Relaxed structures: PtSi on InGaP2(110)

The contact is strained to fit the semiconductor's face, in one or more orientations, and the learned potential PET-MAD chose the terminations. DFT then relaxed each cell, with the semiconductor's middle held.

A periodic cell with two interfaces (Ga12In16P25Pt19Si15), relaxed in r2SCAN:
87
Lattice="4.002 5.7136 0 -4.002 5.7136 0 0.0199 -5.3796 38.2062" pbc="T T T"
In -2.001 2.857 0
In 2.001 2.857 0
P 0 4.406 0
P 0 10.119 0
Ga 0 0 2.001
Ga 0 5.714 2.001
P -2.001 7.021 2.001
P 2.001 7.021 2.001
In -2.001 2.857 4.002
In 2.001 2.857 4.002
P 0 4.406 4.002
P 0 10.119 4.002
Ga 0 0 6.003
Ga 0 5.714 6.003
P -2.001 7.021 6.003
P 2.001 7.021 6.003
In -1.989 2.894 7.994
P 0.031 4.403 7.974
P -0.037 10.081 7.952
In 1.983 2.796 8.059
Ga -0.099 -0.11 9.955
Ga 0.024 5.699 9.958
P -2.06 6.891 10.022
P 2.003 7.088 10.004
P 3.595 4.337 11.973
In 2.272 2.002 12.407
In -1.797 2.386 12.362
In 0.304 4.78 12.466
Pt -2.556 4.954 13.23
Pt -1.359 0.03 13.822
Pt 0.317 2.537 14.246
Si -1.268 4.216 14.988
Pt -1.229 6.755 15.054
Si 1.909 3.937 15.269
Si 1.128 6.798 15.279
Si 0.373 0.407 15.548
Pt -3.738 3.616 15.58
Pt -1.348 2.467 16.639
Pt 0.219 4.918 16.894
Si 2.445 1.135 17.487
Pt 2.577 3.585 17.814
Si -3.038 3.574 17.971
Si 1.723 6.363 18.031
Pt 0.109 0.451 18.053
Si 0.319 2.937 18.391
Pt -1.565 5.042 19.198
Pt 0.072 7.447 19.46
Si 2.274 3.766 20.226
Pt -1.566 0.486 20.484
Si 0.809 0.392 20.615
Pt -0.09 3.124 20.75
Si -2.474 3.171 20.74
Si 0.088 5.581 21.092
Pt 2.317 1.868 21.718
Pt -0.066 -1.407 22.111
Si -1.875 0.575 22.93
Si 1.562 -0.017 23.215
Pt -1.623 2.97 23.162
Si 0.804 2.928 23.299
Pt -0.12 5.388 23.515
In 3.886 2.322 24.068
Pt -0.069 1.028 24.588
Pt 2.276 4.463 24.625
In -1.812 3.269 25.942
P 0.2 4.929 26.036
P 0.109 -0.699 26.128
In 1.501 2.48 26.184
P -1.95 1.781 28.116
Ga 0.143 6.087 28.141
Ga -0.071 0.296 28.294
P 2.03 1.493 28.355
In -1.961 3.21 30.191
In 2.003 3.193 30.23
P 0.046 4.773 30.164
P -0.003 -1 30.252
Ga 0.02 0.334 32.203
P -1.981 1.642 32.203
P 2.021 1.642 32.203
Ga 0.02 6.048 32.203
P 0.02 -0.974 34.204
In -1.981 3.191 34.204
In 2.021 3.191 34.204
P 0.02 4.74 34.204
Ga 0.02 0.334 36.205
P -1.981 1.642 36.205
P 2.021 1.642 36.205
Ga 0.02 6.048 36.205

A periodic cell with two interfaces (Ga24In29P51Pt48Si41), relaxed in r2SCAN:
193
Lattice="8.0041 0 0 0 11.4271 0 2.7259 -4.0446 41.4388" pbc="T T T"
In 2.001 2.857 0
In 6.003 2.857 0
P 0 4.406 0
P 4.002 4.406 0
In 2.001 8.57 0
In 6.003 8.57 0
P 0 10.119 0
P 4.002 10.119 0
Ga 4.002 0 2.001
Ga 8.004 0 2.001
P 2.001 1.308 2.001
P 6.003 1.308 2.001
Ga 4.002 5.714 2.001
Ga 8.004 5.714 2.001
P 2.001 7.021 2.001
P 6.003 7.021 2.001
In 2.001 2.857 4.002
In 6.003 2.857 4.002
P 4.002 4.406 4.002
P 8.004 4.406 4.002
In 2.001 8.57 4.002
In 6.003 8.57 4.002
P 4.002 10.119 4.002
P 8.004 10.119 4.002
Ga 4.002 0 6.003
Ga 8.004 0 6.003
P 2.001 1.308 6.003
P 6.003 1.308 6.003
Ga 4.002 5.714 6.003
Ga 8.004 5.714 6.003
P 2.001 7.021 6.003
P 6.003 7.021 6.003
P 4 10.117 7.932
In 1.985 2.842 8.037
P 3.996 4.349 7.984
P 7.981 4.363 7.964
In 1.993 8.585 8.012
In 5.983 8.594 7.972
P 7.985 10.12 8.021
In 5.998 2.804 8.065
Ga 4.032 -0.026 9.899
Ga 3.947 5.659 9.946
Ga 7.932 5.744 9.867
P 5.932 6.987 9.895
Ga 7.964 0.022 9.996
P 2.02 1.245 10.014
P 1.946 6.97 9.953
P 5.995 1.364 10.163
P 3.95 9.987 11.744
P 7.743 4.743 12.004
In 5.686 8.107 12.138
In 2.165 8.173 12.176
P 7.937 -0.872 12.325
P 3.676 5.035 12.32
In 2.239 1.686 12.501
In 6.294 2.64 12.482
Pt 1.655 4.304 13.156
Si 6.22 -0.552 13.732
Pt 3.963 -0.22 13.741
Pt 7.976 8.502 13.666
Si 7.437 6.153 13.755
Pt 3.973 6.862 13.786
Pt 8.052 0.98 13.895
Pt 4.092 3.22 13.855
Si 3.27 8.732 15.211
Pt 1.721 -0.94 15.349
Pt 1.629 6.715 15.3
Pt 5.65 9.075 15.319
Pt 5.647 1.422 15.416
Si 3.29 4.978 15.377
Pt 5.778 5.229 15.352
Si 3.206 1.164 15.52
Pt 1.67 2.964 15.486
Si 8.081 5.005 16.033
Si 7.988 8.974 16.094
Si 7.94 1.419 16.231
Si 5.94 7.07 16.821
Si 5.921 -0.558 16.871
Si 5.93 3.299 16.853
Si 2.648 -0.802 17.523
Si 2.644 6.851 17.5
Si 2.676 3.039 17.642
Pt 8.239 -0.404 17.743
Pt 8.245 7.217 17.712
Pt 4.194 8.651 17.726
Pt 4.173 1.011 17.828
Pt 8.242 3.383 17.831
Pt 4.19 4.867 17.765
Pt 5.878 -0.884 19.286
Pt 5.858 2.949 19.294
Pt 1.85 5.313 19.342
Pt 5.875 6.762 19.251
Pt 1.848 9.107 19.32
Pt 1.851 1.488 19.4
Si 7.428 1.154 19.484
Si 7.433 4.98 19.486
Si 7.443 8.759 19.466
Si 4.192 1.355 20.231
Si 4.189 5.193 20.188
Si 4.189 8.963 20.159
Si 2.118 -0.543 20.894
Si 2.128 3.315 20.897
Si 2.125 7.121 20.876
Si 6.851 -0.76 21.603
Si 6.858 3.059 21.587
Si 6.851 6.875 21.572
Pt 4.466 3.392 21.75
Pt 4.47 7.181 21.749
Pt 4.468 -0.461 21.762
Pt 8.396 1.064 21.778
Pt 8.402 4.877 21.768
Pt 8.391 8.685 21.768
Pt 2.103 6.82 23.239
Pt 2.108 -0.819 23.267
Pt 6.053 1.474 23.332
Pt 2.149 3.011 23.278
Pt 6.048 5.298 23.353
Pt 6.065 9.068 23.392
Si 3.642 1.139 23.537
Si 3.641 5.024 23.574
Si 3.633 8.769 23.576
Si 8.415 1.239 24.179
Si 8.431 5.066 24.172
Si 8.473 8.843 24.186
Si 6.333 3.298 24.872
Si 6.329 7.072 24.941
Si 6.318 -0.551 24.953
Pt 8.704 3.163 25.596
Pt 8.704 -0.632 25.65
Pt 4.633 1.094 25.729
Pt 8.764 6.943 25.672
Si 3.122 3.063 25.786
Pt 4.623 4.938 25.787
Pt 4.625 8.734 25.767
Si 3.079 -0.68 25.96
Si 3.139 6.824 26.149
Pt 6.487 3.096 27.231
Pt 2.347 -2.59 27.284
Si 8.038 -2.618 27.287
Pt 6.483 -0.832 27.34
Pt 2.188 1.378 27.283
Pt 6.492 7.042 27.344
Pt 2.303 4.893 27.362
Si 7.904 5.007 27.607
Si 7.952 1.327 27.803
In 4.989 1.205 28.492
In 4.734 -2.544 28.668
In 4.672 4.357 28.894
P 2.81 0.609 29.494
P 6.712 5.948 29.489
In 9.461 -1.526 29.591
P 7.324 0.109 29.577
In 9.613 5.245 29.937
P 4.631 -2.915 31.246
P 4.731 3.086 31.289
P 8.76 3.158 31.318
Ga 6.776 1.764 31.395
Ga 6.723 7.353 31.449
Ga 2.709 1.831 31.492
P 8.771 -2.839 31.592
Ga 2.637 7.122 31.571
In 4.703 -1.236 33.3
P 2.736 0.39 33.409
P 6.697 0.394 33.382
In 4.784 4.491 33.407
In 8.712 4.508 33.449
In 8.718 -1.133 33.457
P 6.739 6.08 33.462
P 2.759 5.972 33.591
P 4.727 -2.737 35.436
P 8.729 -2.737 35.436
Ga 2.726 1.669 35.436
Ga 6.728 1.669 35.436
P 4.727 2.977 35.436
P 8.729 2.977 35.436
Ga 2.726 7.383 35.436
Ga 6.728 7.383 35.436
In 4.727 -1.188 37.437
In 8.729 -1.188 37.437
P 2.726 0.361 37.437
P 6.728 0.361 37.437
In 4.727 4.526 37.437
In 8.729 4.526 37.437
P 2.726 6.075 37.437
P 6.728 6.075 37.437
P 4.727 -2.737 39.438
P 8.729 -2.737 39.438
Ga 2.726 1.669 39.438
Ga 6.728 1.669 39.438
P 4.727 2.977 39.438
P 8.729 2.977 39.438
Ga 2.726 7.383 39.438
Ga 6.728 7.383 39.438

A periodic cell with two interfaces (Ga18In21P38Pt39Si34), relaxed in r2SCAN:
150
Lattice="0 5.7136 0 -12.0061 0 0 3.539 -0.4167 41.9873" pbc="T T T"
In -10.005 2.857 0
In -6.003 2.857 0
In -2.001 2.857 0
P -8.004 4.406 0
P -4.002 4.406 0
P 0 4.406 0
Ga -8.004 0 2.001
Ga -4.002 0 2.001
Ga 0 0 2.001
P -10.005 1.308 2.001
P -6.003 1.308 2.001
P -2.001 1.308 2.001
In -10.005 2.857 4.002
In -6.003 2.857 4.002
In -2.001 2.857 4.002
P -8.004 4.406 4.002
P -4.002 4.406 4.002
P 0 4.406 4.002
Ga -8.004 0 6.003
Ga -4.002 0 6.003
Ga 0 0 6.003
P -10.005 1.308 6.003
P -6.003 1.308 6.003
P -2.001 1.308 6.003
P -7.965 4.387 7.914
In -9.993 2.927 7.952
P -4.017 4.334 7.954
P -0.045 4.378 7.982
In -6.009 2.782 8.118
In -2.02 2.784 8.094
Ga -7.989 0.02 9.807
Ga 0.146 0.058 9.844
Ga -4.191 -0.056 9.899
P -9.926 1.365 9.913
P -2.153 1.187 10.136
P -6.051 1.338 10.25
P -4.902 4.287 11.802
Pt -0.849 0.266 12.047
In -3.056 2.504 12.116
In -7.596 4.601 12.098
In -10.386 1.813 12.39
Pt -5.216 0.868 12.625
P 0.15 4.093 12.867
Si -4.243 4.703 13.998
Si -0.553 1.593 14.082
Si -6.481 1.946 14.239
Pt -8.686 0.883 14.311
Pt -1.87 3.649 14.284
Pt -2.854 0.858 14.384
Si -10.328 4.744 14.395
Pt -8.145 3.738 14.511
Pt -5.622 3.774 15.753
Si -3.419 2.707 15.948
Si -7.345 -0.142 16.005
Pt 0.856 0.8 15.963
Si -9.514 2.573 16.033
Si -1.414 5.476 16.005
Pt -5.125 0.921 16.148
Pt 0.281 3.674 16.2
Pt -8.051 3.677 17.676
Si -4.395 4.712 17.686
Pt -8.786 0.809 17.838
Pt -2.74 0.792 17.794
Si -0.456 1.829 17.787
Si -6.47 1.872 17.829
Pt -2.101 3.646 17.782
Si -10.366 4.719 17.833
Si -7.384 -0.191 19.547
Si -9.426 2.691 19.511
Si -3.464 2.684 19.535
Pt -5.757 3.745 19.466
Si -1.388 -0.175 19.552
Pt -5.094 0.89 19.612
Pt 0.91 0.893 19.578
Pt 0.26 3.745 19.582
Pt -8.739 0.798 21.323
Pt -2.762 0.794 21.326
Si -0.468 1.867 21.325
Pt -8.073 3.653 21.302
Pt -2.085 3.66 21.295
Si -4.401 4.705 21.281
Si 1.63 4.71 21.338
Si -6.447 1.872 21.351
Pt 0.897 0.897 23.049
Si -7.382 -0.199 23.088
Si -1.376 -0.196 23.074
Pt -5.092 0.899 23.122
Si -9.431 2.685 23.112
Si -3.418 2.682 23.099
Pt -5.732 3.745 23.062
Pt 0.27 3.748 23.094
Pt -8.784 0.771 24.794
Pt -2.752 0.83 24.819
Si -4.347 4.768 24.769
Si -6.493 1.791 24.924
Si -0.392 1.89 24.889
Pt -8.109 3.633 24.921
Pt -2.04 3.671 24.881
Si 1.633 4.652 24.907
Pt -5.697 3.71 26.378
Si -1.335 -0.187 26.536
Pt 0.907 0.745 26.521
Si -3.591 2.58 26.524
Si -7.511 -0.129 26.689
Si -9.455 2.542 26.715
Pt 0.362 3.621 26.702
Pt -5.29 0.82 26.798
Pt -2.193 3.731 27.954
Pt -2.838 0.839 28.056
Pt -7.96 3.686 28.079
Si -4.403 4.718 28.224
Pt -8.916 0.752 28.437
P 0.8 4.909 28.788
In -0.334 1.883 28.852
In -6.465 1.639 29.261
Si -9.326 4.122 29.914
P -5.281 3.897 30.115
Pt -1.224 5.27 30.061
P 1.898 1.969 30.176
In -2.851 3.016 30.456
P -2.654 0.763 31.696
P -6.641 0.918 31.823
Ga -8.546 5.215 31.98
Ga -4.742 5.295 32.03
P 1.638 1.033 32.144
Ga -0.259 5.356 32.206
In -2.49 2.302 33.854
In -6.498 2.391 33.902
P -4.479 3.937 33.978
P -8.426 4.026 34.026
P -0.52 3.959 34.044
In 1.574 2.572 34.111
P -6.466 0.891 35.984
P -2.464 0.891 35.984
P 1.538 0.891 35.984
Ga -8.467 5.297 35.984
Ga -4.465 5.297 35.984
Ga -0.463 5.297 35.984
In -6.466 2.44 37.985
In -2.464 2.44 37.985
In 1.538 2.44 37.985
P -8.467 3.989 37.985
P -4.465 3.989 37.985
P -0.463 3.989 37.985
P -6.466 0.891 39.986
P -2.464 0.891 39.986
P 1.538 0.891 39.986
Ga -8.467 5.297 39.986
Ga -4.465 5.297 39.986
Ga -0.463 5.297 39.986
